Relaxed crystal structures

RbAu3Sn4 (P4/mmm), relaxed in r2SCAN:
{"group": "P4/mmm", "cell": {"a": 4.876, "c": 8.777}, "sites": [["Rb", "1a", 0, 0, 0], ["Au", "1b", 0, 0, 0.5], ["Au", "2h", 0.5, 0.5, 0.1589], ["Sn", "4i", 0, 0.5, 0.3189]]}

YAuIn2 (Cmcm), relaxed in r2SCAN:
{"group": "Cmcm", "cell": {"a": 4.556, "b": 10.878, "c": 7.39}, "sites": [["Y", "4c", 0, 0.078, 0.25], ["Au", "4c", 0, 0.7915, 0.25], ["In", "8f", 0, 0.3705, 0.0479]]}

Ba3Au2Sn3 (Cmcm), relaxed in r2SCAN:
{"group": "Cmcm", "cell": {"a": 4.731, "b": 12.77, "c": 17.853}, "sites": [["Ba", "4c", 0, 0.0691, 0.25], ["Ba", "8f", 0, 0.3546, 0.0964], ["Au", "8f", 0, 0.3529, 0.623], ["Sn", "4c", 0, 0.7802, 0.25], ["Sn", "8f", 0, 0.0829, 0.0523]]}

Ba3Au2Sn3 (Cmcm), relaxed in PBEsol:
{"group": "Cmcm", "cell": {"a": 4.947, "b": 11.752, "c": 16.596}, "sites": [["Ba", "4c", 0, 0.1131, 0.25], ["Ba", "8f", 0, 0.4041, 0.1107], ["Au", "8f", 0, 0.3039, 0.6004], ["Sn", "4c", 0, 0.8132, 0.25], ["Sn", "8f", 0, 0.1227, 0.0333]]}
